Relaxed structures from a DFT study of CoO(Me-amd) adsorbed on Co(0001)

They can include metastable forms and reference structures, such as a clean host or a free molecule. Learned potentials proposed many of the starting structures, and made any amorphous part.

A slab (C4Co65H9N2O, net moment 105.8 μB), relaxed in rev-vdW-DF2 with the first 32 atoms held:
81
Lattice="9.913 0 0 -4.9565 8.5849 0 0 0 25" pbc="T T F"
Co 0 1.431 6
Co 2.478 1.431 6
Co 4.957 1.431 6
Co 7.435 1.431 6
Co -1.239 3.577 6
Co 1.239 3.577 6
Co 3.717 3.577 6
Co 6.196 3.577 6
Co -2.478 5.723 6
Co 0 5.723 6
Co 2.478 5.723 6
Co 4.957 5.723 6
Co -3.717 7.87 6
Co -1.239 7.87 6
Co 1.239 7.87 6
Co 3.717 7.87 6
Co 1.239 0.715 8.001
Co 3.717 0.715 8.001
Co 6.196 0.715 8.001
Co 8.674 0.715 8.001
Co 0 2.862 8.001
Co 2.478 2.862 8.001
Co 4.957 2.862 8.001
Co 7.435 2.862 8.001
Co -1.239 5.008 8.001
Co 1.239 5.008 8.001
Co 3.717 5.008 8.001
Co 6.196 5.008 8.001
Co -2.478 7.154 8.001
Co 0 7.154 8.001
Co 2.478 7.154 8.001
Co 4.957 7.154 8.001
Co 0.034 1.44 9.98
Co 2.485 1.42 10.03
Co 4.966 1.423 10.047
Co 7.417 1.438 10.018
Co 1.251 3.59 10.028
Co 3.72 3.576 10.015
Co 6.205 3.571 10.046
Co -2.463 5.728 10.02
Co 0.022 5.71 10.042
Co 2.491 5.713 10.049
Co -1.25 7.87 10.023
Co 1.242 7.878 10.048
Co -1.249 3.563 10.05
Co 4.96 5.745 10.053
Co 3.716 7.848 10.065
Co -3.745 7.859 10.07
Co 8.755 0.798 11.884
Co 0.053 2.899 11.945
Co 6.231 4.997 11.948
Co -0.074 7.166 11.937
Co 1.251 0.716 11.98
Co 3.715 0.71 11.975
Co 2.49 2.838 11.951
Co 4.939 2.868 11.954
Co -1.237 5.001 11.964
Co 3.79 4.956 12.02
Co -2.503 7.145 11.974
Co 2.367 7.125 12.038
Co 6.165 0.707 12.077
Co 7.444 2.89 12.095
Co 1.255 4.992 12.069
Co 4.915 7.138 12.199
O 7.519 1.332 13.328
N 2.045 5.91 13.598
Co 3.419 8.301 13.786
C 3.387 5.482 13.919
N 4.271 6.617 14.082
H 0.278 6.745 14.414
H 2.756 3.587 14.701
H 6.028 5.587 14.745
C 1.203 6.258 14.759
H 4.492 3.893 14.924
C 3.499 4.362 14.936
C 5.401 6.456 15.013
H -3.883 7.354 14.961
H 0.928 5.358 15.335
H 1.737 6.964 15.429
H 3.305 4.733 15.962
H 5.037 6.328 16.047

A slab (C4Co65H9N2O, net moment 106.5 μB), relaxed in rev-vdW-DF2 with the first 32 atoms held:
81
Lattice="9.913 0 0 -4.9565 8.5849 0 0 0 25" pbc="T T F"
Co 0 1.431 6
Co 2.478 1.431 6
Co 4.957 1.431 6
Co 7.435 1.431 6
Co -1.239 3.577 6
Co 1.239 3.577 6
Co 3.717 3.577 6
Co 6.196 3.577 6
Co -2.478 5.723 6
Co 0 5.723 6
Co 2.478 5.723 6
Co 4.957 5.723 6
Co -3.717 7.87 6
Co -1.239 7.87 6
Co 1.239 7.87 6
Co 3.717 7.87 6
Co 1.239 0.715 8.001
Co 3.717 0.715 8.001
Co 6.196 0.715 8.001
Co 8.674 0.715 8.001
Co 0 2.862 8.001
Co 2.478 2.862 8.001
Co 4.957 2.862 8.001
Co 7.435 2.862 8.001
Co -1.239 5.008 8.001
Co 1.239 5.008 8.001
Co 3.717 5.008 8.001
Co 6.196 5.008 8.001
Co -2.478 7.154 8.001
Co 0 7.154 8.001
Co 2.478 7.154 8.001
Co 4.957 7.154 8.001
Co 0.001 1.422 10.04
Co 4.966 1.422 10.027
Co -1.281 3.575 9.998
Co 1.269 3.582 10.02
Co 3.715 3.568 10.047
Co -2.479 5.727 10.022
Co 4.951 5.714 10.016
Co -3.716 7.86 10.007
Co -1.233 7.861 10.03
Co 1.244 7.866 10.032
Co 2.484 1.434 10.053
Co 7.467 1.439 10.103
Co 6.211 3.556 10.052
Co 0.018 5.705 10.052
Co 2.475 5.717 10.054
Co 3.721 7.894 10.06
Co -0.066 2.962 11.875
Co 6.185 5.016 11.946
Co -1.278 5.051 11.946
Co 4.968 7.127 11.947
Co 1.289 0.637 11.98
Co 3.738 0.696 11.977
Co 6.187 0.693 11.965
Co 4.94 2.844 11.955
Co 3.746 5.015 11.962
Co 0.006 7.142 11.979
Co 2.474 7.14 11.961
Co -2.466 7.157 11.969
Co 2.529 2.816 12.094
Co 7.411 2.865 12.139
Co 1.241 5.025 12.093
Co 8.694 0.689 12.159
O 1.245 3.46 13.35
Co 0.401 1.834 13.732
N 7.353 2.668 14.128
N 8.739 0.783 14.22
H 6.631 4.631 14.266
H 4.853 7.571 14.401
C 7.825 1.647 14.814
C 6.597 3.698 14.852
C 4.062 8.109 14.943
H 5.535 3.418 14.966
H 3.171 7.457 14.969
H 7.034 3.916 15.839
H 4.418 8.286 15.972
C 7.373 1.341 16.218
H 6.979 0.315 16.255
H 6.581 2.014 16.552
H 8.207 1.394 16.934

A slab (C4Co65H9N2O, net moment 105.7 μB), relaxed in rev-vdW-DF2 with the first 32 atoms held:
81
Lattice="9.913 0 0 -4.9565 8.5849 0 0 0 25" pbc="T T F"
Co 0 1.431 6
Co 2.478 1.431 6
Co 4.957 1.431 6
Co 7.435 1.431 6
Co -1.239 3.577 6
Co 1.239 3.577 6
Co 3.717 3.577 6
Co 6.196 3.577 6
Co -2.478 5.723 6
Co 0 5.723 6
Co 2.478 5.723 6
Co 4.957 5.723 6
Co -3.717 7.87 6
Co -1.239 7.87 6
Co 1.239 7.87 6
Co 3.717 7.87 6
Co 1.239 0.715 8.001
Co 3.717 0.715 8.001
Co 6.196 0.715 8.001
Co 8.674 0.715 8.001
Co 0 2.862 8.001
Co 2.478 2.862 8.001
Co 4.957 2.862 8.001
Co 7.435 2.862 8.001
Co -1.239 5.008 8.001
Co 1.239 5.008 8.001
Co 3.717 5.008 8.001
Co 6.196 5.008 8.001
Co -2.478 7.154 8.001
Co 0 7.154 8.001
Co 2.478 7.154 8.001
Co 4.957 7.154 8.001
Co 0.018 1.442 10.039
Co 7.444 1.429 10.021
Co -1.223 3.558 9.988
Co 3.703 3.569 10.045
Co 6.191 3.578 10.014
Co -2.476 5.738 10.033
Co 0.016 5.724 10.043
Co 2.465 5.717 10.045
Co 4.964 5.728 10.024
Co -1.239 7.872 10.046
Co 1.262 7.875 10.004
Co 3.736 7.868 10.022
Co 2.496 1.441 10.07
Co 4.948 1.415 10.054
Co 1.235 3.582 10.102
Co -3.697 7.871 10.05
Co 7.398 2.848 11.94
Co -1.295 4.916 11.901
Co 3.754 5.036 11.94
Co 1.215 0.723 11.963
Co 6.237 0.737 11.958
Co 8.678 0.714 11.962
Co 4.95 2.85 11.962
Co 6.185 4.997 11.963
Co 0.102 7.2 11.972
Co 2.517 7.177 11.957
Co 4.973 7.162 11.972
Co 3.715 0.734 12.09
Co -0.053 2.835 12.068
Co 2.478 2.887 12.086
Co 1.255 5.065 12.132
Co -2.502 7.115 12.083
O -1.154 7.696 13.337
N 1.741 3.864 13.629
Co -0.674 5.926 13.795
C 0.524 3.296 14.134
H 3.51 4.846 14.288
N -0.442 4.217 14.468
H 1.491 1.437 14.623
H 7.817 2.895 14.697
C 2.64 4.319 14.715
H -0.253 1.434 14.97
C 0.655 2.049 14.992
C -1.596 3.729 15.229
H 3.016 3.463 15.3
H -2.33 4.54 15.338
H 2.101 5.017 15.381
H 0.858 2.325 16.045
H -1.295 3.387 16.233

A slab (C4Co65H9N2O, net moment 106.1 μB), relaxed in rev-vdW-DF2 with the first 32 atoms held:
81
Lattice="9.913 0 0 -4.9565 8.5849 0 0 0 25" pbc="T T F"
Co 0 1.431 6
Co 2.478 1.431 6
Co 4.957 1.431 6
Co 7.435 1.431 6
Co -1.239 3.577 6
Co 1.239 3.577 6
Co 3.717 3.577 6
Co 6.196 3.577 6
Co -2.478 5.723 6
Co 0 5.723 6
Co 2.478 5.723 6
Co 4.957 5.723 6
Co -3.717 7.87 6
Co -1.239 7.87 6
Co 1.239 7.87 6
Co 3.717 7.87 6
Co 1.239 0.715 8.001
Co 3.717 0.715 8.001
Co 6.196 0.715 8.001
Co 8.674 0.715 8.001
Co 0 2.862 8.001
Co 2.478 2.862 8.001
Co 4.957 2.862 8.001
Co 7.435 2.862 8.001
Co -1.239 5.008 8.001
Co 1.239 5.008 8.001
Co 3.717 5.008 8.001
Co 6.196 5.008 8.001
Co -2.478 7.154 8.001
Co 0 7.154 8.001
Co 2.478 7.154 8.001
Co 4.957 7.154 8.001
Co 0.011 1.414 10.023
Co 2.481 1.42 10.02
Co 4.957 1.434 10.017
Co 7.441 1.423 10.023
Co -1.231 3.552 10.004
Co 1.237 3.591 10.049
Co -2.479 5.721 10.047
Co 0.009 5.705 10.049
Co -1.247 7.855 10.037
Co 1.253 7.87 9.982
Co 3.729 7.855 10.026
Co 3.722 3.596 10.052
Co 6.208 3.592 10.055
Co 2.469 5.705 10.09
Co 4.953 5.699 10.081
Co -3.706 7.847 10.051
Co 6.19 0.749 11.949
Co 2.477 2.813 11.931
Co 0.062 7.242 11.921
Co 2.482 7.21 11.949
Co 1.244 0.694 11.971
Co 3.726 0.725 11.962
Co 8.681 0.712 11.967
Co -0.001 2.816 11.957
Co 7.437 2.814 11.96
Co 4.968 2.875 11.961
Co -1.232 4.888 11.976
Co 4.937 7.171 11.972
Co 3.671 5.024 12.125
Co 6.181 5.001 12.09
Co -2.455 7.197 12.086
Co 1.202 4.963 12.171
O -2.265 5.757 13.345
N 2.433 4.981 13.752
Co -0.487 6.182 13.796
H 2.696 2.882 14.08
C 2.318 6.152 14.524
N 1.133 6.721 14.629
C 2.596 3.82 14.66
H 6.566 0.187 14.912
H 4.395 6.053 15.052
H 3.698 7.683 15.154
H 1.71 3.72 15.315
H 3.507 3.913 15.278
C 3.498 6.617 15.335
C 1.025 7.97 15.398
H -0.025 8.287 15.418
H 3.312 6.493 16.416
H 1.378 7.835 16.433

A slab (C4Co65H9N2O, net moment 104.3 μB), relaxed in rev-vdW-DF2 with the first 32 atoms held:
81
Lattice="9.913 0 0 -4.9565 8.5849 0 0 0 25" pbc="T T F"
Co 0 1.431 6
Co 2.478 1.431 6
Co 4.957 1.431 6
Co 7.435 1.431 6
Co -1.239 3.577 6
Co 1.239 3.577 6
Co 3.717 3.577 6
Co 6.196 3.577 6
Co -2.478 5.723 6
Co 0 5.723 6
Co 2.478 5.723 6
Co 4.957 5.723 6
Co -3.717 7.87 6
Co -1.239 7.87 6
Co 1.239 7.87 6
Co 3.717 7.87 6
Co 1.239 0.715 8.001
Co 3.717 0.715 8.001
Co 6.196 0.715 8.001
Co 8.674 0.715 8.001
Co 0 2.862 8.001
Co 2.478 2.862 8.001
Co 4.957 2.862 8.001
Co 7.435 2.862 8.001
Co -1.239 5.008 8.001
Co 1.239 5.008 8.001
Co 3.717 5.008 8.001
Co 6.196 5.008 8.001
Co -2.478 7.154 8.001
Co 0 7.154 8.001
Co 2.478 7.154 8.001
Co 4.957 7.154 8.001
Co 0.001 1.423 10.016
Co 2.482 1.43 10.021
Co 7.462 1.43 10.036
Co 4.94 1.452 10.005
Co -1.242 3.567 10.027
Co 1.254 3.577 10.016
Co -2.471 5.715 10.025
Co 0.002 5.717 10.029
Co 2.488 5.732 10.042
Co 4.959 5.734 10.035
Co 1.252 7.842 10.015
Co -3.731 7.853 10.041
Co -1.231 7.864 10.023
Co 3.735 3.568 10.051
Co 6.199 3.561 10.074
Co 3.712 7.864 10.1
Co 1.281 0.72 11.937
Co 6.126 0.674 11.876
Co 0.018 2.889 11.931
Co 3.695 0.689 11.957
Co 2.492 2.857 11.967
Co -1.245 4.999 11.969
Co 1.23 4.992 11.954
Co 3.733 4.972 11.953
Co 6.197 5.039 11.961
Co -2.474 7.145 11.969
Co -0.022 7.138 11.98
Co 8.798 0.744 12.06
Co 4.975 2.849 12.122
Co 7.445 2.884 12.074
Co 2.457 7.093 12.135
Co 4.966 7.141 12.114
O 6.348 1.943 13.348
Co 7.146 0.277 13.861
N 9.058 0.437 13.95
N 2.941 7.125 14.022
C 4.325 7.58 14.014
H 0.936 1.27 14.736
H -0.484 2.35 14.711
H 3.099 5.133 14.751
H 1.471 5.861 14.806
C -0.158 1.316 14.891
C 2.54 6.066 14.95
H -3.643 7.466 14.933
H 5.357 5.951 14.976
C 5.266 7.041 15.067
H -0.383 1.036 15.935
H 2.716 6.372 15.996
H 4.913 7.281 16.089
